Relaxed structures from a DFT study of the Frank–Shockley partial in GaN (P63mc)

They can include metastable forms and reference structures, such as a clean host or a free molecule. Learned potentials proposed many of the starting structures, and made any amorphous part.

A clean dipole's atoms and cell (180 Ga and 180 N atoms), relaxed in r2SCAN:
360
Lattice="17.5892 -19.5464 0 15.4533 19.5464 0 0 0 6.3672" pbc="T T T"
Ga 18.712 -17.897 0
N 18.802 -15.91 0
Ga 15.077 -15.28 0
Ga 20.685 -15.21 0
N 15.155 -13.305 0
N 20.723 -13.197 0
Ga 13.355 -12.565 0
Ga 18.871 -12.618 0
N 13.363 -10.613 0
N 18.901 -10.635 0
N 24.407 -10.17 0
Ga 15.219 -10.025 0
Ga 20.723 -9.875 0
Ga 9.727 -9.623 0
N 15.219 -8.079 0
N 20.751 -7.889 0
N 9.698 -7.715 0
Ga 13.396 -7.369 0
Ga 18.871 -7.383 0
N 26.276 -7.295 0
Ga 7.883 -6.904 0
Ga 24.403 -6.851 0
N 13.349 -5.451 0
N 18.832 -5.433 0
N 7.843 -4.994 0
Ga 15.161 -4.836 0
N 24.432 -4.835 0
Ga 9.737 -4.656 0
Ga 20.63 -4.714 0
Ga 26.259 -3.955 0
Ga 4.38 -3.738 0
N 15.074 -2.909 0
N 9.736 -2.796 0
N 20.507 -2.786 0
Ga 13.235 -2.235 0
Ga 18.604 -2.24 0
N 26.265 -1.88 0
Ga 8.008 -1.797 0
N 4.528 -1.704 0
Ga 24.329 -1.673 0
Ga 2.739 -0.982 0
Ga 30.101 -1.032 0
N 12.994 -0.323 0
N 18.305 -0.325 0
Ga 9.302 0.082 0
N 23.859 0.25 0
Ga 14.752 0.338 0
Ga 20.063 0.36 0
N 2.986 1.018 0
N 30.308 0.961 0
N 24.73 1.508 0
Ga 28.491 1.634 0
Ga 6.88 1.886 0
N 8.866 1.947 0
N 14.455 2.264 0
N 19.773 2.258 0
Ga 23.22 2.806 0
Ga 12.58 2.863 0
Ga 17.95 2.921 0
N 28.64 3.64 0
N 6.822 3.993 0
N 23.251 4.663 0
N 12.419 4.789 0
N 17.831 4.845 0
Ga 25.151 4.842 0
Ga 8.63 4.939 0
Ga 14.215 5.48 0
Ga 19.639 5.455 0
N 25.161 6.768 0
N 8.65 6.945 0
Ga 6.774 7.365 0
N 14.171 7.424 0
N 19.625 7.362 0
Ga 23.346 7.627 0
Ga 12.3 7.956 0
Ga 17.804 8.068 0
N 23.3 9.54 0
N 12.314 9.927 0
N 17.792 10.001 0
Ga 8.623 10.24 0
Ga 19.653 10.531 0
Ga 14.139 10.657 0
N 19.66 12.464 0
N 14.181 12.63 0
Ga 12.333 13.21 0
Ga 17.884 13.269 0
N 12.389 15.212 0
N 17.942 15.244 0
Ga 14.267 15.91 0
N 14.366 17.898 0
N 17.703 -18.556 1.592
N 15.984 -15.943 1.592
Ga 17.872 -15.277 1.592
N 17.934 -13.294 1.592
N 12.403 -13.173 1.592
Ga 16.099 -12.657 1.592
Ga 21.63 -12.463 1.592
N 16.127 -10.691 1.592
N 21.664 -10.457 1.592
N 10.612 -10.337 1.592
Ga 17.967 -10.02 1.592
Ga 12.488 -9.886 1.592
Ga 23.471 -9.613 1.592
N 17.974 -8.057 1.592
N 12.476 -7.964 1.592
N 23.529 -7.607 1.592
N 6.926 -7.394 1.592
Ga 16.123 -7.436 1.592
Ga 10.658 -7.215 1.592
Ga 21.645 -7.175 1.592
Ga 27.154 -6.546 1.592
N 16.076 -5.496 1.592
N 10.622 -5.322 1.592
N 21.64 -5.2 1.592
Ga 12.454 -4.781 1.592
Ga 17.879 -4.83 1.592
N 5.136 -4.572 1.592
N 27.199 -4.52 1.592
Ga 23.435 -4.351 1.592
Ga 7.031 -4.219 1.592
Ga 29.046 -3.715 1.592
N 12.414 -2.874 1.592
N 17.764 -2.897 1.592
N 7.058 -2.31 1.592
Ga 15.905 -2.255 1.592
N 23.363 -2.349 1.592
Ga 10.583 -2.213 1.592
Ga 21.363 -2.138 1.592
N 29.095 -1.698 1.592
N 1.745 -1.634 1.592
Ga 5.549 -1.106 1.592
Ga 27.222 -1.106 1.592
N 10.355 -0.323 1.592
N 15.641 -0.332 1.592
N 20.993 -0.256 1.592
Ga 12.089 0.316 1.592
Ga 17.406 0.337 1.592
Ga 22.729 0.445 1.592
N 27.475 0.968 1.592
N 5.907 1.063 1.592
Ga 31.31 1.623 1.592
Ga 4.014 1.689 1.592
Ga 25.799 1.925 1.592
N 11.722 2.22 1.592
N 17.132 2.26 1.592
N 22.377 2.293 1.592
Ga 9.777 2.586 1.592
Ga 15.291 2.924 1.592
Ga 20.574 2.907 1.592
N 4.037 3.716 1.592
N 25.896 3.922 1.592
Ga 27.797 4.404 1.592
N 9.651 4.525 1.592
Ga 5.876 4.556 1.592
N 20.522 4.805 1.592
N 15.138 4.855 1.592
Ga 11.443 5.311 1.592
Ga 22.368 5.289 1.592
Ga 16.938 5.507 1.592
N 5.906 6.59 1.592
N 22.372 7.179 1.592
N 11.414 7.268 1.592
Ga 26.108 7.287 1.592
N 16.904 7.439 1.592
Ga 9.524 7.684 1.592
Ga 20.553 7.918 1.592
Ga 15.064 8.083 1.592
N 9.562 9.684 1.592
N 20.528 9.83 1.592
N 15.063 10.036 1.592
Ga 22.41 10.236 1.592
Ga 11.373 10.503 1.592
Ga 16.904 10.681 1.592
N 11.427 12.499 1.592
N 16.94 12.639 1.592
Ga 20.6 13.027 1.592
Ga 15.114 13.294 1.592
N 15.182 15.272 1.592
Ga 17.064 15.925 1.592
Ga 15.363 18.552 1.592
Ga 18.712 -17.897 3.184
N 18.802 -15.91 3.184
Ga 15.077 -15.28 3.184
Ga 20.685 -15.21 3.184
N 15.154 -13.305 3.184
N 20.723 -13.197 3.184
Ga 13.355 -12.565 3.184
Ga 18.871 -12.618 3.184
N 13.363 -10.613 3.184
N 18.901 -10.635 3.184
N 24.407 -10.17 3.184
Ga 15.219 -10.025 3.183
Ga 20.723 -9.875 3.184
Ga 9.727 -9.623 3.184
N 15.219 -8.079 3.183
N 20.751 -7.889 3.184
N 9.698 -7.715 3.183
Ga 13.396 -7.369 3.184
Ga 18.871 -7.383 3.184
N 26.276 -7.295 3.184
Ga 7.883 -6.904 3.184
Ga 24.403 -6.851 3.184
N 13.349 -5.451 3.183
N 18.832 -5.433 3.183
N 7.843 -4.994 3.184
Ga 15.161 -4.836 3.184
N 24.432 -4.835 3.184
Ga 9.737 -4.656 3.183
Ga 20.63 -4.714 3.184
Ga 26.259 -3.955 3.184
Ga 4.38 -3.738 3.184
N 15.074 -2.909 3.184
N 9.736 -2.796 3.183
N 20.507 -2.786 3.184
Ga 13.235 -2.235 3.183
Ga 18.604 -2.24 3.184
N 26.265 -1.88 3.184
Ga 8.008 -1.797 3.183
N 4.528 -1.704 3.184
Ga 24.329 -1.673 3.184
Ga 2.739 -0.982 3.184
Ga 30.101 -1.032 3.184
N 12.994 -0.323 3.184
N 18.305 -0.325 3.184
Ga 9.302 0.082 3.183
N 23.859 0.25 3.184
Ga 14.752 0.338 3.183
Ga 20.063 0.36 3.184
N 2.986 1.018 3.184
N 30.308 0.961 3.184
N 24.73 1.509 3.184
Ga 28.491 1.633 3.184
Ga 6.88 1.886 3.184
N 8.866 1.947 3.184
N 14.455 2.264 3.184
N 19.773 2.258 3.184
Ga 23.22 2.806 3.184
Ga 12.58 2.863 3.183
Ga 17.95 2.921 3.183
N 28.64 3.64 3.184
N 6.822 3.993 3.184
N 23.251 4.663 3.184
N 12.419 4.789 3.183
N 17.831 4.845 3.183
Ga 25.151 4.842 3.184
Ga 8.63 4.939 3.184
Ga 14.215 5.48 3.183
Ga 19.639 5.455 3.183
N 25.161 6.768 3.184
N 8.65 6.945 3.183
Ga 6.774 7.365 3.184
N 14.171 7.424 3.184
N 19.625 7.362 3.183
Ga 23.346 7.627 3.184
Ga 12.3 7.956 3.184
Ga 17.804 8.068 3.184
N 23.3 9.54 3.183
N 12.314 9.927 3.183
N 17.792 10.001 3.184
Ga 8.623 10.24 3.183
Ga 19.653 10.531 3.183
Ga 14.139 10.657 3.183
N 19.66 12.464 3.183
N 14.181 12.63 3.184
Ga 12.333 13.21 3.184
Ga 17.884 13.269 3.184
N 12.389 15.212 3.183
N 17.942 15.244 3.183
Ga 14.267 15.91 3.183
N 14.366 17.898 3.183
N 17.703 -18.556 4.775
N 15.984 -15.943 4.775
Ga 17.872 -15.277 4.775
N 17.934 -13.294 4.775
N 12.403 -13.173 4.775
Ga 16.099 -12.657 4.775
Ga 21.63 -12.463 4.775
N 16.127 -10.691 4.775
N 21.664 -10.457 4.775
N 10.612 -10.337 4.775
Ga 17.967 -10.02 4.775
Ga 12.488 -9.886 4.775
Ga 23.471 -9.613 4.775
N 17.974 -8.057 4.775
N 12.476 -7.964 4.775
N 23.529 -7.607 4.775
N 6.926 -7.394 4.775
Ga 16.123 -7.436 4.775
Ga 10.658 -7.215 4.775
Ga 21.645 -7.175 4.775
Ga 27.154 -6.546 4.775
N 16.076 -5.496 4.775
N 10.622 -5.322 4.775
N 21.64 -5.2 4.775
Ga 12.454 -4.781 4.775
Ga 17.879 -4.83 4.775
N 5.136 -4.572 4.775
N 27.199 -4.52 4.775
Ga 23.435 -4.351 4.775
Ga 7.031 -4.219 4.775
Ga 29.046 -3.715 4.775
N 12.414 -2.874 4.775
N 17.764 -2.897 4.775
N 7.058 -2.31 4.775
Ga 15.905 -2.255 4.775
N 23.363 -2.349 4.775
Ga 10.583 -2.213 4.775
Ga 21.363 -2.138 4.775
N 29.095 -1.698 4.775
N 1.745 -1.634 4.775
Ga 5.549 -1.106 4.775
Ga 27.222 -1.106 4.775
N 10.355 -0.323 4.775
N 15.641 -0.332 4.775
N 20.993 -0.256 4.775
Ga 12.089 0.316 4.775
Ga 17.406 0.337 4.775
Ga 22.729 0.445 4.775
N 27.475 0.968 4.775
N 5.907 1.063 4.775
Ga 31.31 1.623 4.775
Ga 4.014 1.689 4.775
Ga 25.799 1.925 4.775
N 11.722 2.22 4.775
N 17.132 2.26 4.775
N 22.377 2.293 4.775
Ga 9.777 2.586 4.775
Ga 15.291 2.924 4.775
Ga 20.574 2.907 4.775
N 4.037 3.716 4.775
N 25.896 3.922 4.775
Ga 27.797 4.404 4.775
N 9.651 4.525 4.775
Ga 5.876 4.556 4.775
N 20.522 4.805 4.775
N 15.138 4.855 4.775
Ga 11.443 5.311 4.775
Ga 22.368 5.289 4.775
Ga 16.938 5.507 4.775
N 5.906 6.59 4.775
N 22.372 7.179 4.775
N 11.414 7.268 4.775
Ga 26.108 7.287 4.775
N 16.904 7.439 4.775
Ga 9.524 7.684 4.775
Ga 20.553 7.918 4.775
Ga 15.064 8.083 4.775
N 9.562 9.684 4.775
N 20.528 9.83 4.775
N 15.063 10.036 4.775
Ga 22.41 10.236 4.775
Ga 11.373 10.503 4.775
Ga 16.904 10.681 4.775
N 11.427 12.499 4.775
N 16.94 12.639 4.775
Ga 20.6 13.027 4.775
Ga 15.114 13.294 4.775
N 15.182 15.272 4.775
Ga 17.064 15.925 4.775
Ga 15.363 18.552 4.775

A clean dipole's atoms and cell (178 Ga and 178 N atoms), relaxed in r2SCAN:
356
Lattice="17.7422 -19.3347 0.0001 15.2866 19.3347 0 0 0 6.3672" pbc="T T T"
Ga 17.4 -17.718 0
N 17.493 -15.748 0
Ga 19.37 -15.071 0
N 13.838 -13.15 0
N 19.414 -13.091 0
Ga 17.563 -12.507 0
Ga 12.041 -12.391 0
Ga 23.093 -12.222 0
N 17.596 -10.544 0
N 12.034 -10.444 0
N 23.119 -10.21 0
Ga 13.903 -9.91 0
Ga 19.429 -9.83 0
Ga 24.915 -9.348 0
N 13.901 -7.981 0
N 19.446 -7.858 0
N 8.387 -7.436 0
Ga 12.082 -7.257 0
Ga 17.568 -7.337 0
N 24.965 -7.333 0
Ga 23.096 -6.867 0
Ga 6.611 -6.522 0
N 12.039 -5.361 0
N 17.528 -5.4 0
N 23.108 -4.852 0
Ga 13.864 -4.791 0
Ga 19.324 -4.699 0
N 6.572 -4.575 0
N 28.629 -4.347 0
Ga 8.464 -4.243 0
Ga 24.918 -3.973 0
N 13.804 -2.886 0
N 19.196 -2.778 0
N 8.463 -2.335 0
Ga 11.968 -2.225 0
Ga 17.297 -2.222 0
N 24.902 -1.901 0
Ga 22.973 -1.67 0
N 30.562 -1.656 0
N 3.189 -1.6 0
Ga 6.971 -1.09 0
Ga 28.702 -1.055 0
Ga 1.353 -0.965 0
N 11.697 -0.341 0
N 16.968 -0.316 0
Ga 13.422 0.31 0
N 22.482 0.253 0
Ga 18.714 0.376 0
N 28.868 0.932 0
N 1.516 1.011 0
N 7.276 1.078 0
N 23.329 1.524 0
Ga 27.052 1.607 0
Ga 5.385 1.71 0
N 13.024 2.207 0
N 18.383 2.268 0
Ga 11.086 2.587 0
Ga 21.811 2.824 0
Ga 16.548 2.914 0
N 27.175 3.61 0
N 5.379 3.736 0
Ga 29.059 4.22 0
N 10.946 4.522 0
Ga 7.201 4.58 0
N 21.81 4.682 0
N 16.41 4.832 0
Ga 23.707 4.86 0
Ga 12.73 5.302 0
Ga 18.212 5.466 0
N 7.214 6.615 0
N 23.701 6.786 0
N 12.7 7.25 0
N 18.198 7.376 0
Ga 10.813 7.689 0
Ga 21.894 7.681 0
Ga 16.36 8.021 0
N 21.836 9.6 0
N 10.841 9.681 0
N 16.362 9.957 0
Ga 23.712 9.981 0
Ga 12.659 10.46 0
Ga 18.215 10.554 0
N 12.703 12.437 0
N 18.245 12.501 0
Ga 10.848 12.986 0
Ga 16.418 13.163 0
N 16.48 15.126 0
Ga 12.754 15.698 0
Ga 18.357 15.755 0
N 14.681 -15.775 1.592
N 20.31 -15.687 1.592
Ga 16.561 -15.125 1.592
N 16.622 -13.159 1.592
N 22.198 -12.966 1.592
Ga 14.786 -12.524 1.592
Ga 20.342 -12.407 1.592
N 14.812 -10.573 1.592
N 20.372 -10.419 1.592
N 9.281 -10.109 1.592
Ga 16.659 -9.934 1.592
Ga 11.161 -9.704 1.592
Ga 22.186 -9.625 1.592
N 16.665 -7.989 1.592
N 11.133 -7.787 1.592
N 22.225 -7.623 1.592
Ga 14.816 -7.365 1.592
Ga 20.345 -7.162 1.592
Ga 9.332 -6.941 1.592
Ga 25.834 -6.572 1.592
N 14.775 -5.443 1.592
N 20.331 -5.195 1.592
N 9.27 -5.03 1.592
Ga 16.579 -4.796 1.592
Ga 11.159 -4.683 1.592
N 25.859 -4.546 1.592
Ga 22.115 -4.354 1.592
N 3.947 -4.262 1.592
Ga 5.832 -3.719 1.592
Ga 27.69 -3.734 1.592
N 16.473 -2.875 1.592
N 11.136 -2.823 1.592
N 22.028 -2.356 1.592
Ga 14.615 -2.238 1.592
Ga 20.035 -2.129 1.592
Ga 9.402 -1.829 1.592
N 5.959 -1.685 1.592
N 27.711 -1.721 1.592
Ga 25.839 -1.125 1.592
Ga 4.17 -0.956 1.592
Ga 31.547 -1.007 1.592
N 14.324 -0.334 1.592
N 19.634 -0.254 1.592
Ga 10.646 0.074 1.592
Ga 16.071 0.34 1.592
Ga 21.358 0.457 1.592
N 26.05 0.946 1.592
N 4.377 1.041 1.592
N 31.698 0.967 1.592
Ga 29.854 1.588 1.592
Ga 2.511 1.665 1.592
Ga 8.221 1.906 1.592
N 10.195 1.935 1.592
Ga 24.384 1.931 1.592
N 15.733 2.253 1.592
N 20.98 2.3 1.592
Ga 13.864 2.854 1.592
Ga 19.175 2.925 1.592
N 24.444 3.927 1.592
N 8.145 4.007 1.592
Ga 4.437 4.356 1.592
Ga 26.339 4.388 1.592
N 13.699 4.773 1.592
N 19.098 4.822 1.592
Ga 9.933 4.952 1.592
Ga 20.938 5.323 1.592
Ga 15.493 5.453 1.592
N 26.378 6.353 1.592
N 9.942 6.954 1.592
N 20.935 7.214 1.592
Ga 24.635 7.302 1.592
Ga 8.072 7.397 1.592
N 15.459 7.383 1.592
Ga 13.59 7.924 1.592
Ga 19.118 7.956 1.592
N 8.102 9.41 1.592
N 13.603 9.88 1.592
N 19.1 9.875 1.592
Ga 9.904 10.257 1.592
Ga 20.974 10.328 1.592
Ga 15.437 10.571 1.592
N 9.953 12.26 1.592
N 20.966 12.261 1.592
N 15.477 12.525 1.592
Ga 13.629 13.11 1.592
Ga 19.195 13.105 1.592
N 13.687 15.085 1.592
Ga 15.562 15.755 1.592
N 15.658 17.727 1.592
Ga 17.4 -17.718 3.184
N 17.493 -15.748 3.184
Ga 19.37 -15.071 3.184
N 13.838 -13.15 3.184
N 19.414 -13.091 3.184
Ga 17.563 -12.507 3.184
Ga 12.041 -12.391 3.184
Ga 23.093 -12.222 3.184
N 17.596 -10.544 3.184
N 12.034 -10.444 3.184
N 23.119 -10.21 3.184
Ga 13.903 -9.91 3.184
Ga 19.429 -9.83 3.184
Ga 24.915 -9.348 3.184
N 13.901 -7.981 3.184
N 19.446 -7.858 3.184
N 8.387 -7.436 3.184
Ga 12.082 -7.257 3.184
Ga 17.568 -7.337 3.184
N 24.965 -7.333 3.184
Ga 23.096 -6.867 3.184
Ga 6.611 -6.521 3.184
N 12.039 -5.361 3.184
N 17.528 -5.4 3.184
N 23.108 -4.852 3.184
Ga 13.864 -4.791 3.184
Ga 19.324 -4.699 3.184
N 6.572 -4.575 3.184
N 28.629 -4.347 3.184
Ga 8.464 -4.243 3.184
Ga 24.918 -3.973 3.184
N 13.804 -2.886 3.184
N 19.196 -2.778 3.184
N 8.463 -2.335 3.184
Ga 11.968 -2.225 3.184
Ga 17.297 -2.222 3.184
N 24.902 -1.901 3.184
Ga 22.973 -1.67 3.184
N 30.562 -1.656 3.184
N 3.189 -1.6 3.184
Ga 6.97 -1.091 3.184
Ga 28.702 -1.055 3.184
Ga 1.353 -0.965 3.184
N 11.697 -0.341 3.184
N 16.968 -0.316 3.184
Ga 13.422 0.31 3.184
N 22.482 0.253 3.184
Ga 18.714 0.376 3.184
N 28.868 0.932 3.184
N 1.516 1.011 3.184
N 7.276 1.078 3.184
N 23.329 1.524 3.184
Ga 27.052 1.607 3.184
Ga 5.385 1.71 3.184
N 13.024 2.207 3.184
N 18.383 2.268 3.184
Ga 11.086 2.587 3.184
Ga 21.811 2.824 3.184
Ga 16.548 2.914 3.184
N 27.175 3.61 3.184
N 5.379 3.736 3.184
Ga 29.059 4.22 3.184
N 10.946 4.522 3.184
Ga 7.201 4.58 3.184
N 21.81 4.682 3.184
N 16.41 4.832 3.184
Ga 23.707 4.86 3.184
Ga 12.73 5.302 3.184
Ga 18.212 5.466 3.184
N 7.214 6.615 3.184
N 23.701 6.786 3.184
N 12.7 7.25 3.184
N 18.198 7.376 3.184
Ga 10.813 7.689 3.184
Ga 21.894 7.681 3.184
Ga 16.36 8.021 3.184
N 21.836 9.6 3.184
N 10.841 9.681 3.184
N 16.362 9.957 3.184
Ga 23.712 9.981 3.184
Ga 12.659 10.46 3.184
Ga 18.215 10.554 3.184
N 12.703 12.437 3.184
N 18.245 12.501 3.184
Ga 10.848 12.986 3.184
Ga 16.418 13.163 3.184
N 16.48 15.126 3.184
Ga 12.754 15.698 3.184
Ga 18.357 15.755 3.184
N 14.681 -15.775 4.776
N 20.31 -15.687 4.776
Ga 16.561 -15.125 4.776
N 16.622 -13.159 4.776
N 22.198 -12.966 4.776
Ga 14.786 -12.524 4.776
Ga 20.342 -12.407 4.776
N 14.812 -10.573 4.776
N 20.372 -10.419 4.776
N 9.281 -10.109 4.776
Ga 16.659 -9.934 4.776
Ga 11.161 -9.704 4.776
Ga 22.186 -9.625 4.776
N 16.665 -7.989 4.776
N 11.133 -7.787 4.776
N 22.225 -7.623 4.776
Ga 14.816 -7.365 4.776
Ga 20.345 -7.162 4.776
Ga 9.332 -6.941 4.776
Ga 25.834 -6.572 4.776
N 14.775 -5.443 4.776
N 20.331 -5.195 4.776
N 9.27 -5.03 4.776
Ga 16.579 -4.796 4.776
Ga 11.159 -4.683 4.776
N 25.859 -4.546 4.776
Ga 22.115 -4.354 4.776
N 3.947 -4.262 4.776
Ga 5.832 -3.719 4.776
Ga 27.69 -3.734 4.776
N 16.473 -2.875 4.776
N 11.136 -2.823 4.776
N 22.028 -2.356 4.776
Ga 14.615 -2.238 4.776
Ga 20.035 -2.129 4.776
Ga 9.402 -1.829 4.776
N 5.959 -1.685 4.776
N 27.711 -1.721 4.776
Ga 25.839 -1.124 4.776
Ga 4.17 -0.956 4.776
Ga 31.547 -1.007 4.776
N 14.324 -0.334 4.776
N 19.633 -0.254 4.776
Ga 10.646 0.074 4.776
Ga 16.071 0.34 4.776
Ga 21.358 0.457 4.776
N 26.05 0.946 4.776
N 4.377 1.041 4.776
N 31.698 0.967 4.776
Ga 29.854 1.588 4.776
Ga 2.511 1.665 4.776
Ga 8.221 1.906 4.776
N 10.195 1.935 4.776
Ga 24.384 1.931 4.776
N 15.733 2.253 4.776
N 20.98 2.3 4.776
Ga 13.864 2.854 4.776
Ga 19.175 2.925 4.776
N 24.444 3.927 4.776
N 8.145 4.007 4.776
Ga 4.437 4.356 4.776
Ga 26.339 4.388 4.776
N 13.7 4.773 4.776
N 19.098 4.822 4.776
Ga 9.933 4.952 4.776
Ga 20.938 5.323 4.776
Ga 15.493 5.453 4.776
N 26.378 6.353 4.776
N 9.942 6.954 4.776
N 20.935 7.214 4.776
Ga 24.635 7.302 4.776
Ga 8.072 7.397 4.776
N 15.459 7.383 4.776
Ga 13.59 7.924 4.776
Ga 19.118 7.956 4.776
N 8.102 9.41 4.776
N 13.603 9.88 4.776
N 19.1 9.875 4.776
Ga 9.904 10.257 4.776
Ga 20.974 10.328 4.776
Ga 15.437 10.571 4.776
N 9.953 12.26 4.776
N 20.966 12.261 4.776
N 15.477 12.525 4.776
Ga 13.629 13.11 4.776
Ga 19.195 13.105 4.776
N 13.687 15.085 4.776
Ga 15.562 15.755 4.776
N 15.658 17.727 4.776
